Relaxed point defects in MgCd2Te3 (Cc)

Each is one defect in a periodic cell, named by the atoms that it adds and removes. Nearby atoms may have rearranged, and its site needn't be the most stable one. Unless it was free, the lattice is the bulk crystal's, which may come from another functional.

One interstitial B atom (BCd16Mg8Te24, charge +3), relaxed in r2SCAN+rVV10:
49
Lattice="-6.6237 -6.8828 7.498 6.6237 -6.8828 -7.498 9.2682 -6.8828 7.4988" pbc="T T T"
Mg 5.356 -8.01 -3.783
Te 3.948 -5.787 -2.917
Te 4.011 -10.233 -2.84
Te 7.937 -8.058 -2.838
Mg 3.914 -5.53 -0.223
Mg 7.964 -12.772 -0.059
Cd 4.124 -10.471 -0.07
Cd 8.037 -8.196 -0.064
Mg 0.025 -12.579 0.026
Cd 0.029 -3.431 -0.03
Te 10.556 -12.564 0.882
Te 6.748 -10.489 0.851
Te 2.619 -12.563 0.967
Te 2.651 -3.435 0.954
Te 3.06 -7.947 1.064
Te 6.388 -6.038 1.114
B 4.924 -7.377 2.096
Cd 6.692 -10.45 3.63
Cd 10.538 -12.51 3.718
Cd 10.605 -17.23 3.849
Mg 6.655 -14.873 3.765
Cd 2.734 -12.707 3.763
Cd -1.431 -10.289 3.799
Mg 2.411 -8.154 3.827
Cd -1.342 -5.715 3.833
Cd 2.62 -3.5 3.766
Cd 6.783 -5.444 3.999
Te 5.242 -7.949 4.2
Te 9.293 -14.879 4.63
Te 5.263 -17.061 4.732
Te 5.35 -12.621 4.723
Te 1.252 -10.472 4.696
Te 9.264 -10.22 4.673
Te -2.707 -7.994 4.686
Te 1.329 -5.814 4.69
Cd 8.755 -14.864 7.329
Cd 1.482 -9.926 7.379
Mg 5.359 -12.605 7.474
Cd -2.747 -7.987 7.482
Cd 5.313 -17.132 7.552
Cd 5.303 -8.036 8.124
Te 3.997 -14.81 8.445
Te 8.028 -7.99 8.434
Te 7.979 -17.234 8.478
Te 7.933 -12.53 8.5
Te 3.96 -10.427 8.487
Te -0.097 -8.006 8.501
Mg 3.987 -14.909 11.193
Te 2.756 -12.676 12.269

One interstitial B atom (BCd16Mg8Te24, charge +1), loosely relaxed in r2SCAN+rVV10:
49
Lattice="-6.6237 -6.8828 7.498 6.6237 -6.8828 -7.498 9.2682 -6.8828 7.4988" pbc="T T T"
Mg 5.289 -8.024 -3.773
Cd 9.126 -10.334 -3.617
Te 4.001 -10.284 -2.82
Te 7.888 -7.971 -2.787
Te 3.987 -5.769 -2.829
Mg 3.956 -5.788 -0.078
Mg 7.906 -12.635 0.023
Cd 3.974 -10.3 0.001
Cd 11.872 -10.312 0.008
Cd 0.005 -8.044 0.003
Cd 7.929 -8.016 0.038
Cd 0.005 -3.422 0.02
Te 2.614 -12.588 0.929
Te 10.542 -12.632 0.895
Te 6.628 -10.352 0.957
Te 2.664 -7.99 0.954
Te 6.561 -5.61 0.958
Te 2.775 -3.474 1.007
Cd 2.683 -12.613 3.749
Cd 10.592 -12.607 3.726
Cd -1.325 -10.346 3.726
Mg 2.674 -8.014 3.721
Mg 6.674 -14.867 3.773
Cd 6.658 -10.336 3.784
Cd 6.686 -5.808 3.824
Cd -1.34 -5.726 3.755
Te 5.294 -17.181 4.563
Te 1.356 -10.284 4.618
Te -2.673 -8.046 4.635
Te 9.274 -14.913 4.675
Te 5.331 -12.65 4.707
Te 9.33 -10.284 4.695
Te 5.274 -8.054 4.688
Te 1.306 -5.826 4.748
Cd 1.446 -10.311 7.408
Cd -2.693 -7.957 7.43
Mg 9.272 -19.49 7.479
Mg 5.352 -12.617 7.478
Cd 5.331 -8.028 7.512
Te 7.929 -17.24 8.391
Te 3.984 -14.842 8.426
Te 7.96 -12.618 8.432
Te 4.043 -10.364 8.428
Te -0.026 -8.109 8.475
Te 7.992 -7.977 8.454
B -1.402 -10.353 9.422
Mg 3.983 -14.916 11.205
Cd 3.979 -10.328 11.251
Te 2.71 -12.661 12.205

One interstitial B atom (BCd16Mg8Te24, charge -1), loosely relaxed in r2SCAN+rVV10:
49
Lattice="-6.6237 -6.8828 7.498 6.6237 -6.8828 -7.498 9.2682 -6.8828 7.4988" pbc="T T T"
Cd 9.021 -10.051 -3.768
Mg 5.165 -7.948 -3.602
Te 3.93 -10.337 -2.84
Te 7.784 -7.804 -2.677
Te 3.918 -5.714 -2.551
Cd 11.983 -10.47 -0.413
Mg 7.962 -12.458 -0.094
Cd 3.939 -10.247 -0.008
Mg 0.039 -12.645 0.054
Cd 7.935 -7.837 0.174
Mg 3.988 -5.574 0.47
Te 10.565 -12.577 0.906
Te 6.617 -10.234 0.947
Te 2.603 -7.959 0.901
Te 2.509 -3.273 0.893
Te 2.644 -12.554 0.979
B 5.29 -5.436 2.707
Mg 3.602 -6.919 3.326
Mg 6.634 -14.999 3.579
Cd -1.291 -5.742 3.71
Cd 10.644 -12.627 3.771
Cd 2.561 -12.417 3.841
Cd -1.269 -10.474 3.79
Cd 6.563 -10.537 3.758
Cd 6.649 -6.6 4.08
Te 5.2 -17.32 4.159
Te 1.389 -9.961 4.41
Te 9.213 -14.958 4.627
Te 9.238 -10.318 4.624
Te -2.625 -8.071 4.597
Te 1.394 -5.669 4.63
Te 5.26 -12.866 4.688
Te 4.952 -8.657 5.082
Cd 1.408 -10.026 7.174
Cd 9.143 -10.257 7.447
Cd -2.675 -7.934 7.416
Cd 9.21 -14.939 7.478
Mg 5.252 -12.668 7.464
Cd 5.266 -8.109 7.821
Te 4.056 -15.041 8.326
Te 0.077 -12.248 8.347
Te 0.02 -7.836 8.323
Te 7.897 -17.279 8.371
Te 7.882 -12.604 8.374
Te 3.903 -10.474 8.535
Te 7.948 -7.96 8.602
Mg 4.061 -15.033 11.126
Cd 3.834 -10.49 11.342
Te 2.691 -12.899 12.288

One interstitial B atom (BCd16Mg8Te24, atomic moments summing to 0.5 μB), loosely relaxed in r2SCAN+rVV10:
49
Lattice="-6.6237 -6.8828 7.498 6.6237 -6.8828 -7.498 9.2682 -6.8828 7.4988" pbc="T T T"
Cd 9.029 -10.105 -3.712
Mg 5.211 -7.968 -3.64
Te 3.956 -10.326 -2.848
Te 7.818 -7.809 -2.684
Te 3.988 -5.694 -2.631
Cd 11.919 -10.464 -0.228
Mg 7.957 -12.519 -0.075
Mg 0.004 -12.638 0.033
Cd 3.925 -10.31 -0.022
Cd 7.864 -7.925 0.152
Mg 3.956 -5.639 0.255
Te 10.55 -12.633 0.936
Te 6.591 -10.304 0.942
Te 2.618 -7.99 0.867
Te 2.553 -3.341 0.943
Te 2.604 -12.591 0.964
B 5.132 -5.356 2.703
Mg 3.493 -6.942 3.3
Mg 6.648 -14.981 3.593
Cd -1.314 -5.751 3.709
Cd 10.654 -12.606 3.802
Cd 2.554 -12.406 3.811
Cd 6.607 -10.569 3.753
Cd -1.224 -10.39 3.769
Cd 6.722 -6.423 4.132
Te 5.254 -17.334 4.27
Te 1.44 -9.942 4.452
Te 9.223 -14.928 4.635
Te -2.649 -8.066 4.612
Te 5.243 -12.847 4.674
Te 9.261 -10.302 4.654
Te 1.364 -5.7 4.654
Te 5.119 -8.503 4.981
Cd 1.366 -10.054 7.211
Mg 5.267 -12.68 7.445
Cd -2.705 -7.973 7.431
Cd 9.207 -14.924 7.48
Cd 9.189 -10.275 7.481
Cd 5.271 -8.138 7.785
Te 3.993 -15.004 8.328
Te -0.019 -7.873 8.343
Te 7.897 -17.262 8.372
Te 7.88 -12.606 8.381
Te 0.043 -12.295 8.487
Te 3.894 -10.484 8.471
Te 7.954 -7.972 8.568
Mg 4.041 -15.018 11.123
Cd 3.894 -10.39 11.282
Te 2.735 -12.799 12.243

One interstitial B atom (BCd16Mg8Te24, charge +2, atomic moments summing to 0.5 μB), loosely relaxed in r2SCAN+rVV10:
49
Lattice="-6.6237 -6.8828 7.498 6.6237 -6.8828 -7.498 9.2682 -6.8828 7.4988" pbc="T T T"
Mg 5.347 -8.015 -3.807
Te 7.946 -8.032 -2.871
Te 3.973 -5.787 -2.883
Te 4.007 -10.236 -2.848
Mg 3.915 -5.581 -0.168
Cd 8.035 -8.171 -0.082
Mg 7.944 -12.707 -0.028
Mg 0.014 -12.604 -0.011
Cd 4.046 -10.371 -0.05
Te 2.608 -12.557 0.941
Te 10.56 -12.543 0.887
Te 6.691 -10.43 0.878
Te 2.661 -3.423 0.932
Te 2.953 -7.938 1.098
Te 6.439 -6.033 1.053
B 4.988 -7.546 2.062
Cd 10.566 -12.55 3.726
Cd 6.653 -10.355 3.682
Cd 2.647 -3.468 3.745
Cd 10.617 -17.222 3.77
Mg 6.667 -14.837 3.777
Cd 2.707 -12.634 3.75
Cd -1.365 -10.309 3.795
Cd -1.346 -5.714 3.816
Mg 2.433 -8.094 3.888
Cd 6.768 -5.479 3.918
Te 5.228 -7.919 4.291
Te 5.298 -17.062 4.705
Te 9.307 -14.896 4.669
Te 5.34 -12.598 4.719
Te 9.276 -10.249 4.665
Te -2.684 -8.014 4.687
Te 1.321 -5.752 4.714
Te 1.276 -10.415 4.778
Cd 9.019 -14.848 7.436
Cd 5.37 -17.144 7.526
Mg 5.352 -12.618 7.476
Cd 9.288 -10.289 7.47
Cd -2.696 -7.966 7.501
Cd 1.2 -10.286 7.584
Cd 5.215 -8.053 7.932
Te 4.017 -14.847 8.432
Te 3.893 -10.442 8.424
Te 7.949 -7.986 8.399
Te 8.029 -17.227 8.468
Te 7.941 -12.532 8.481
Te -0.053 -7.995 8.511
Mg 4.002 -14.93 11.191
Te 2.753 -12.672 12.223

One interstitial Be atom (BeCd16Mg8Te24, charge -2), loosely relaxed in r2SCAN+rVV10:
49
Lattice="-6.6237 -6.8828 7.498 6.6237 -6.8828 -7.498 9.2682 -6.8828 7.4988" pbc="T T T"
Cd 9.027 -10.106 -3.683
Mg 5.405 -8.037 -3.651
Te 3.864 -10.161 -2.938
Te 3.929 -5.742 -2.933
Te 7.893 -7.87 -2.45
Cd 3.942 -10.256 -0.163
Mg 3.635 -5.555 -0.193
Mg 7.919 -12.468 -0.04
Mg 0.125 -12.725 0.122
Te 6.237 -5.309 0.603
Cd 7.899 -7.722 0.84
Te 10.545 -12.558 0.856
Te 6.569 -10.247 0.933
Te 2.65 -7.912 0.895
Te 2.511 -3.287 0.944
Te 2.746 -12.55 1.097
Cd 7.986 -6.811 3.509
Mg 6.674 -14.928 3.737
Cd 10.496 -12.633 3.695
Cd -1.195 -10.391 3.697
Mg 2.776 -7.853 3.679
Cd 6.485 -10.229 3.769
Cd -1.393 -5.577 3.811
Cd 2.732 -12.66 3.899
Te 5.171 -17.218 4.418
Te 1.493 -10.179 4.522
Te 9.293 -15.015 4.622
Te 9.245 -10.258 4.597
Te -2.478 -8.103 4.629
Te 5.414 -12.65 4.75
Te 5.347 -7.828 4.728
Te 1.316 -5.695 4.678
Cd 5.422 -17.279 7.29
Cd 1.406 -10.129 7.324
Cd 9.236 -14.878 7.442
Cd 9.143 -10.208 7.432
Mg 5.316 -12.588 7.513
Cd 5.163 -8.096 7.536
Cd -2.626 -7.944 7.463
Te 8.035 -17.287 8.345
Te 4.164 -14.972 8.326
Te 7.937 -12.567 8.438
Te 0.052 -7.874 8.441
Te 3.931 -10.418 8.536
Te 7.857 -7.953 8.527
Be -0.003 -11.483 10.37
Cd 2.235 -10.819 10.984
Mg 4.152 -14.988 11.137
Te 3.682 -12.681 12.586

One interstitial Be atom (BeCd16Mg8Te24, charge -4), loosely relaxed in r2SCAN+rVV10:
49
Lattice="-6.6237 -6.8828 7.498 6.6237 -6.8828 -7.498 9.2682 -6.8828 7.4988" pbc="T T T"
Mg 5.331 -8.044 -3.658
Te 7.981 -8.034 -2.826
Te 3.651 -6.003 -2.788
Te 4.084 -10.298 -2.634
Cd 11.625 -10.142 -0.101
Mg 8 -12.553 -0.007
Cd 7.917 -7.912 0.032
Mg 3.917 -5.852 -0.024
Mg -0.093 -12.505 0.113
Cd 4.039 -10.261 0.155
Cd 0.015 -8.005 0.321
Te 2.576 -12.581 0.937
Te 2.655 -3.511 0.897
Te 10.526 -12.43 1.042
Te 6.72 -10.277 1.012
Te 2.685 -8.021 1.257
Cd 11.145 -14.803 3.044
Cd 6.66 -5.544 3.485
Mg 6.604 -14.844 3.599
Cd -1.721 -10.563 3.705
Cd 2.553 -3.541 3.734
Be 9.189 -17.115 3.799
Cd 2.609 -12.486 3.796
Cd -1.349 -5.711 3.797
Cd 6.726 -10.172 3.891
Mg 2.737 -8.351 4.173
Te 5.225 -17.071 4.566
Te 5.347 -12.595 4.628
Te 0.906 -10.413 4.571
Te 9.43 -10.359 4.572
Te -2.803 -8.03 4.618
Te 5.458 -7.765 4.638
Te 1.35 -5.902 4.707
Te 8.996 -15.05 5.007
Te 3.509 -9.992 6.813
Cd 9.273 -10.259 7.347
Mg 5.139 -12.231 7.468
Cd -2.733 -8.011 7.452
Cd 5.238 -7.974 7.725
Te -0.042 -12.405 8.162
Te -0.057 -7.902 8.331
Te 7.708 -17.18 8.408
Te 7.873 -12.512 8.43
Te 3.961 -14.602 8.467
Te 8.035 -7.976 8.513
Cd 1.763 -10.138 9.043
Cd 4.723 -10.731 9.864
Mg 3.799 -14.774 11.273
Te 2.611 -12.44 12.34

One interstitial Be atom (BeCd16Mg8Te24, charge -3, atomic moments summing to 0.4 μB), relaxed in r2SCAN+rVV10:
49
Lattice="-6.6237 -6.8828 7.498 6.6237 -6.8828 -7.498 9.2682 -6.8828 7.4988" pbc="T T T"
Cd 8.945 -10.081 -3.744
Mg 5.413 -8.011 -3.7
Te 3.887 -10.141 -2.95
Te 3.961 -5.719 -2.923
Te 7.854 -7.875 -2.474
Cd 3.988 -10.247 -0.168
Mg 3.774 -5.562 -0.166
Mg 7.944 -12.441 -0.069
Mg 0.159 -12.691 0.115
Te 10.562 -12.582 0.872
Te 6.615 -10.223 0.915
Te 2.693 -7.898 0.894
Te 2.554 -3.303 0.894
Te 2.79 -12.562 1.061
Cd 7.994 -7.734 1.466
Mg 6.779 -15.201 3.592
Cd 10.536 -12.533 3.715
Cd 6.469 -10.403 3.747
Cd -1.224 -10.328 3.693
Mg 2.749 -7.88 3.679
Cd -1.444 -5.616 3.831
Cd 2.763 -12.749 3.864
Cd 7.728 -6.497 3.886
Te 1.49 -10.237 4.449
Te 5.043 -17.226 4.471
Te 9.215 -10.225 4.619
Te -2.651 -8.101 4.553
Te 1.289 -5.706 4.644
Te 9.352 -14.9 4.652
Te 5.466 -12.857 4.653
Te 5.28 -8.037 4.764
Cd 5.441 -17.306 7.281
Cd 1.408 -10.183 7.251
Mg 5.351 -12.649 7.41
Cd 9.17 -10.219 7.445
Cd -2.606 -7.948 7.381
Cd 9.275 -14.846 7.458
Cd 5.15 -8.142 7.571
Te -0.288 -12.219 8.216
Te 8.061 -17.267 8.332
Te 4.197 -14.992 8.269
Te 0.082 -7.88 8.31
Te 7.935 -12.557 8.448
Te 3.949 -10.497 8.476
Te 7.874 -7.934 8.486
Be -0.012 -11.336 10.454
Cd 2.243 -10.649 10.922
Mg 3.863 -14.839 11.043
Te 3.675 -12.547 12.572

One interstitial Be atom (BeCd16Mg8Te24, charge -1, atomic moments summing to 0.5 μB), relaxed in r2SCAN+rVV10:
49
Lattice="-6.6237 -6.8828 7.498 6.6237 -6.8828 -7.498 9.2682 -6.8828 7.4988" pbc="T T T"
Cd 9.029 -10.195 -3.761
Mg 5.256 -8.054 -3.708
Te 3.798 -10.203 -2.921
Te 3.978 -5.711 -2.89
Te 7.851 -7.868 -2.73
Cd 3.993 -10.24 -0.154
Mg 3.819 -5.621 -0.13
Mg 7.918 -12.513 -0.043
Mg 0.143 -12.65 0.148
Cd 7.869 -7.858 0.128
Te 6.42 -5.469 0.8
Te 10.541 -12.58 0.877
Te 2.682 -7.925 0.906
Te 2.585 -3.353 0.899
Te 2.772 -12.544 1.037
Te 6.619 -10.256 0.951
Cd -1.187 -10.382 3.641
Mg 6.778 -15.051 3.674
Cd 10.565 -12.569 3.709
Mg 2.746 -7.868 3.669
Cd 2.818 -12.606 3.831
Cd 6.549 -10.377 3.785
Cd -1.403 -5.569 3.814
Cd 7.514 -6.278 4.252
Te 5.104 -17.152 4.506
Te 1.487 -10.208 4.505
Te 9.26 -10.247 4.644
Te -2.465 -8.098 4.618
Te 9.367 -14.914 4.674
Te 5.459 -12.778 4.73
Te 1.302 -5.717 4.682
Te 5.307 -8.04 4.757
Cd 1.391 -10.194 7.305
Cd 5.284 -17.214 7.366
Cd -2.633 -7.963 7.443
Cd 9.265 -14.848 7.481
Mg 5.31 -12.618 7.493
Cd 9.19 -10.251 7.471
Cd 5.226 -8.085 7.595
Te 7.963 -17.239 8.296
Te 3.977 -14.89 8.426
Te 0.046 -7.922 8.382
Te 7.915 -12.572 8.454
Te 3.957 -10.418 8.475
Te 7.922 -7.945 8.492
Be 0.033 -11.288 10.469
Cd 2.31 -10.603 10.884
Mg 4.187 -15.034 11.212
Te 3.552 -12.717 12.524

One interstitial Be atom (BeCd32Mg16Te48, charge +2), relaxed in r2SCAN+rVV10:
97
Lattice="-15.8919 0 -0.0008 -7.946 13.7657 -0.0004 5.3015 0 -14.9964" pbc="T T T"
Mg -10.599 1.109 -14.959
Mg -2.7 1.129 -14.952
Cd -6.649 3.443 -14.956
Cd -10.58 5.774 -14.969
Mg -14.569 8.044 -14.969
Mg -6.659 8.029 -14.958
Cd -10.61 10.339 -14.965
Cd -2.651 10.323 -14.961
Cd -6.596 12.565 -14.956
Cd -2.697 5.74 -14.945
Cd -14.578 12.592 -14.946
Cd 1.332 3.44 -14.81
Te -0.041 1.119 -14.111
Te -11.875 3.415 -14.077
Te -0.005 5.772 -14.064
Te -7.983 1.135 -14.044
Te -3.979 3.405 -14.043
Te -7.939 5.763 -13.997
Te -11.958 8.04 -14.045
Te -4.032 8.045 -14.044
Te -15.894 10.276 -14.012
Te -7.958 10.292 -14.015
Te -11.923 12.638 -13.991
Te -3.958 12.636 -13.999
Cd 0.045 1.146 -11.283
Mg 0.008 5.744 -11.273
Cd -7.957 1.098 -11.233
Cd -11.897 3.426 -11.236
Cd -3.999 3.402 -11.226
Mg -7.977 5.773 -11.229
Cd -11.915 8.022 -11.228
Cd -3.985 8.058 -11.229
Cd -15.926 10.265 -11.188
Cd -7.988 10.344 -11.194
Mg -11.97 12.6 -11.222
Mg -3.995 12.613 -11.225
Te -1.307 3.463 -10.379
Te -5.338 5.729 -10.357
Te -5.305 1.101 -10.265
Te 2.674 1.121 -10.269
Te -9.218 3.463 -10.299
Te -13.27 5.716 -10.322
Te -13.252 10.327 -10.292
Te -5.314 10.363 -10.287
Te -17.269 12.583 -10.301
Te -9.337 12.674 -10.304
Te -1.345 7.936 -10.229
Te -9.272 8.018 -10.243
Cd -1.141 3.426 -7.609
Cd -5.404 5.877 -7.592
Mg -5.362 1.058 -7.523
Mg -13.196 1.153 -7.496
Cd -9.388 3.441 -7.51
Cd -13.183 5.742 -7.508
Mg -17.253 7.974 -7.465
Mg -9.306 8.083 -7.479
Cd -13.316 10.286 -7.485
Cd -5.337 10.387 -7.477
Cd -17.224 12.536 -7.493
Cd -9.227 12.546 -7.517
Te -10.577 1.109 -6.528
Te -2.76 1.332 -6.474
Te -14.474 3.419 -6.531
Te -6.431 3.43 -6.456
Te -2.757 5.552 -6.46
Te -10.537 5.788 -6.49
Te -14.636 7.973 -6.545
Te -6.693 8.096 -6.525
Te -18.564 10.231 -6.539
Te -10.642 10.335 -6.531
Te -14.583 12.613 -6.497
Te -6.626 12.714 -6.49
Be -4.002 3.419 -5.557
Cd -10.632 1.128 -3.697
Cd -14.567 3.443 -3.71
Mg -10.637 5.737 -3.708
Mg -2.625 5.81 -3.654
Cd -14.564 8.035 -3.722
Cd -6.61 8.037 -3.706
Cd -18.537 10.327 -3.717
Cd -10.595 10.275 -3.705
Mg -14.594 12.597 -3.731
Mg -6.629 12.598 -3.71
Cd -2.565 0.988 -3.614
Cd -6.813 3.42 -3.598
Te -3.983 3.438 -3.017
Te -11.91 3.462 -2.784
Te -15.913 5.731 -2.794
Te -8.019 5.776 -2.778
Te -15.883 10.341 -2.789
Te -7.941 10.347 -2.787
Te -19.912 12.594 -2.781
Te -11.983 12.557 -2.784
Te -7.974 1.055 -2.732
Te 0.063 1.112 -2.737
Te -11.926 7.988 -2.745
Te -3.969 8.02 -2.747

One interstitial Be atom (BeCd32Mg16Te48), relaxed in r2SCAN+rVV10:
97
Lattice="-15.8919 0 -0.0008 -7.946 13.7657 -0.0004 5.3015 0 -14.9964" pbc="T T T"
Cd -6.639 3.444 -14.995
Cd 1.365 3.471 -14.958
Cd -10.597 5.741 -14.995
Cd -2.646 5.756 -14.969
Mg -6.624 8.01 -14.992
Cd -2.662 10.34 -14.983
Cd -6.563 12.591 -14.919
Te -8.013 1.153 -14.098
Te -0.021 1.152 -14.121
Te -11.86 3.393 -14.064
Te -3.94 3.38 -14.141
Te -11.945 8.051 -14.056
Te -15.871 10.3 -14.065
Te -7.932 10.273 -14.058
Te -11.885 12.689 -14.103
Te -7.932 5.762 -14.013
Te 0.017 5.786 -14.041
Te -4.011 8.038 -14.036
Te -3.905 12.678 -14.002
Cd -7.974 1.149 -11.28
Cd -0.035 1.147 -11.288
Cd -11.952 3.434 -11.252
Cd -3.967 3.401 -11.308
Mg -0.004 5.767 -11.272
Mg -11.923 12.659 -11.314
Mg -7.978 5.74 -11.24
Cd -3.994 8.005 -11.208
Cd -11.934 8.066 -11.227
Cd -15.914 10.314 -11.246
Cd -7.955 10.295 -11.247
Mg -4.01 12.626 -11.241
Te -1.31 3.495 -10.37
Te -9.312 12.602 -10.362
Te -5.313 1.12 -10.319
Te 2.613 1.121 -10.298
Te -9.28 3.465 -10.325
Te -5.349 5.673 -10.309
Te -13.284 5.755 -10.32
Te -9.275 7.995 -10.265
Te -1.324 7.998 -10.271
Te -5.297 10.34 -10.298
Te -13.245 10.416 -10.308
Te -17.275 12.62 -10.347
Mg -5.108 1.138 -7.548
Mg -13.378 1.153 -7.523
Cd -9.409 3.435 -7.519
Cd -1.263 3.49 -7.548
Cd -5.274 5.694 -7.489
Cd -13.275 5.789 -7.493
Mg -17.254 8.018 -7.499
Mg -9.317 8.038 -7.495
Cd -5.34 10.286 -7.473
Cd -13.247 10.384 -7.484
Cd -17.363 12.615 -7.542
Cd -9.214 12.594 -7.538
Te -10.754 1.144 -6.598
Te -2.517 1.162 -6.641
Te -6.686 7.961 -6.565
Te -14.629 8.104 -6.564
Te -18.565 10.268 -6.558
Te -10.594 10.322 -6.553
Te -6.739 3.29 -6.502
Te -14.542 3.465 -6.523
Te -2.642 5.744 -6.517
Te -10.617 5.787 -6.535
Te -6.602 12.613 -6.498
Te -14.71 12.779 -6.523
Be -6.508 1.189 -5.089
Cd -4.239 1.092 -4.337
Cd -10.737 1.151 -3.775
Mg -10.671 5.7 -3.767
Cd -14.704 3.272 -3.666
Mg -2.604 5.769 -3.728
Cd -14.561 8.055 -3.728
Cd -6.576 8.05 -3.738
Cd -10.523 10.231 -3.721
Cd -18.56 10.353 -3.736
Mg -14.361 12.574 -3.672
Mg -6.736 12.764 -3.695
Cd -6.473 3.686 -3.574
Te -7.98 1.164 -3.011
Te -0.334 1.103 -2.892
Te -11.99 3.47 -2.82
Te -3.826 3.496 -2.768
Te -15.883 5.739 -2.82
Te -8.059 5.82 -2.8
Te -11.907 7.965 -2.774
Te -3.932 8.009 -2.778
Te -15.883 10.397 -2.841
Te -7.871 10.364 -2.809
Te -19.965 12.614 -2.823
Te -11.79 12.508 -2.716
Mg -15.904 1.138 -0.178
Mg -7.901 1.141 -0.119
Mg -19.862 8.038 -0.001
Cd -15.888 10.335 -0.018
Cd -19.873 12.635 0.001

One interstitial Be atom (BeCd32Mg16Te48, charge +1, atomic moments summing to 0.5 μB), relaxed in r2SCAN+rVV10:
97
Lattice="-15.8919 0 -0.0008 -7.946 13.7657 -0.0004 5.3015 0 -14.9964" pbc="T T T"
Cd -10.626 5.736 -14.982
Mg -14.603 8.031 -14.987
Mg -6.662 8.003 -14.987
Cd -10.629 10.3 -14.968
Cd -2.69 10.327 -14.964
Cd 1.336 3.462 -14.911
Cd -2.684 5.76 -14.947
Cd -6.597 12.592 -14.91
Te -3.975 3.375 -14.16
Te -8.078 1.143 -14.148
Te -0.043 1.143 -14.097
Te -11.89 3.385 -14.057
Te -15.9 10.298 -14.058
Te -7.963 10.272 -14.061
Te -11.915 12.678 -14.123
Te -7.96 5.752 -14.016
Te -0.022 5.777 -14.032
Te -11.993 8.023 -14.036
Te -4.053 8.038 -14.027
Te -3.947 12.666 -14.003
Cd -8.069 1.142 -11.337
Cd -0.05 1.138 -11.265
Cd -3.991 3.413 -11.33
Mg -0.042 5.75 -11.258
Mg -11.943 12.63 -11.337
Cd -11.969 3.432 -11.238
Mg -8.005 5.739 -11.243
Cd -11.971 8.046 -11.208
Cd -4.026 8.006 -11.201
Cd -15.946 10.305 -11.242
Cd -7.986 10.295 -11.244
Mg -4.024 12.614 -11.231
Te -5.377 1.107 -10.451
Te -1.348 3.476 -10.355
Te -9.345 12.6 -10.353
Te 2.602 1.112 -10.299
Te -9.297 3.464 -10.311
Te -13.321 5.737 -10.312
Te -5.375 5.669 -10.31
Te -9.305 7.993 -10.273
Te -1.356 7.99 -10.274
Te -5.329 10.341 -10.297
Te -13.275 10.406 -10.306
Te -17.288 12.611 -10.311
Mg -5.193 1.147 -7.73
Mg -13.377 1.146 -7.53
Cd -9.377 3.417 -7.503
Cd -1.286 3.494 -7.533
Cd -5.265 5.736 -7.5
Cd -13.278 5.762 -7.49
Mg -17.261 8.026 -7.506
Mg -9.322 8.019 -7.505
Cd -13.224 10.329 -7.496
Cd -5.339 10.3 -7.477
Cd -17.32 12.641 -7.501
Cd -9.225 12.577 -7.532
Te -2.646 1.151 -6.726
Te -10.747 1.147 -6.592
Te -6.697 7.976 -6.563
Te -14.638 8.083 -6.562
Te -18.558 10.287 -6.562
Te -6.676 3.264 -6.474
Te -14.567 3.44 -6.523
Te -10.614 5.763 -6.536
Te -2.648 5.751 -6.509
Te -10.59 10.308 -6.547
Te -6.621 12.622 -6.497
Te -14.626 12.806 -6.461
Be -6.455 1.183 -5.071
Cd -3.822 1.107 -4.181
Cd -10.707 1.141 -3.781
Mg -10.753 5.699 -3.772
Cd -14.739 3.24 -3.673
Mg -2.629 5.772 -3.732
Cd -14.6 7.997 -3.732
Cd -6.636 8.073 -3.741
Cd -10.554 10.239 -3.726
Cd -18.673 10.328 -3.745
Mg -6.775 12.773 -3.7
Cd -6.593 3.768 -3.559
Mg -14.559 12.414 -3.624
Te -7.912 1.144 -3.01
Te -0.437 1.092 -2.927
Te -12.02 3.435 -2.828
Te -3.957 3.535 -2.754
Te -15.918 5.691 -2.808
Te -8.155 5.876 -2.78
Te -11.955 7.983 -2.772
Te -4.002 7.98 -2.77
Te -16.012 10.269 -2.795
Te -7.918 10.388 -2.791
Te -19.998 12.631 -2.83
Te -11.971 12.475 -2.742
Mg -15.979 1.127 -0.2
Mg -7.917 1.136 -0.086
Cd -11.98 3.434 -0.003
Cd -19.907 12.628 -0.005

One interstitial Fe atom (Cd16FeMg8Te24, charge +2, atomic moments summing to 3.6 μB), loosely relaxed in r2SCAN+rVV10:
49
Lattice="-6.6237 -6.8828 7.498 6.6237 -6.8828 -7.498 9.2682 -6.8828 7.4988" pbc="T T T"
Mg 5.303 -8.022 -3.79
Te 7.918 -8.016 -2.87
Te 4.04 -10.293 -2.824
Te 4.044 -5.778 -2.78
Cd 7.877 -8.147 -0.095
Mg -0.003 -12.62 0.033
Mg 7.944 -12.626 -0.031
Cd 11.971 -10.457 -0.004
Cd 3.966 -10.313 0
Cd 0.051 -8.002 0.022
Mg 3.957 -5.75 -0.028
Cd 0.06 -3.462 0.006
Te 2.615 -12.614 0.88
Te 6.627 -10.39 0.945
Te 2.721 -3.486 0.939
Te 10.535 -12.632 0.995
Te 2.709 -7.993 0.967
Te 6.697 -5.735 1.007
Mg 6.643 -14.892 3.733
Cd 2.651 -12.613 3.703
Cd -1.334 -10.334 3.746
Mg 2.621 -8.022 3.734
Cd 10.647 -12.605 3.83
Cd 6.649 -10.366 3.764
Cd -1.308 -5.745 3.751
Cd 2.594 -3.466 3.751
Cd 10.662 -17.099 3.855
Cd 6.436 -5.724 3.913
Te 1.341 -10.307 4.639
Te 5.26 -17.099 4.705
Te 9.237 -14.882 4.698
Te 5.298 -12.659 4.671
Te 9.298 -10.294 4.685
Te 5.232 -8.108 4.703
Te -2.656 -8.032 4.664
Te 1.341 -5.779 4.709
Mg 5.394 -12.628 7.412
Cd 1.254 -10.198 7.415
Cd -2.66 -8.033 7.484
Cd 5.357 -7.923 7.494
Te 7.982 -17.213 8.412
Te 7.947 -12.609 8.431
Te 7.986 -8.024 8.424
Te 3.956 -14.828 8.454
Te 3.954 -10.419 8.453
Te -0.01 -7.962 8.465
Fe 2.645 -12.619 9.376
Mg 4.018 -14.967 11.272
Te 2.632 -12.639 12.11
